Relaxed crystal structures

Zn2Fe3GaO8 (R-3m), relaxed in r2SCAN+U:
{"group": "R-3m", "cell": {"a": 5.955, "c": 14.596}, "sites": [["Zn", "6c", 0, 0, 0.3746], ["Fe", "9d", 0.5, 0, 0.5], ["Ga", "3a", 0, 0, 0], ["O", "6c", 0, 0, 0.24], ["O", "18h", 0.1518, 0.8482, 0.0851]]}
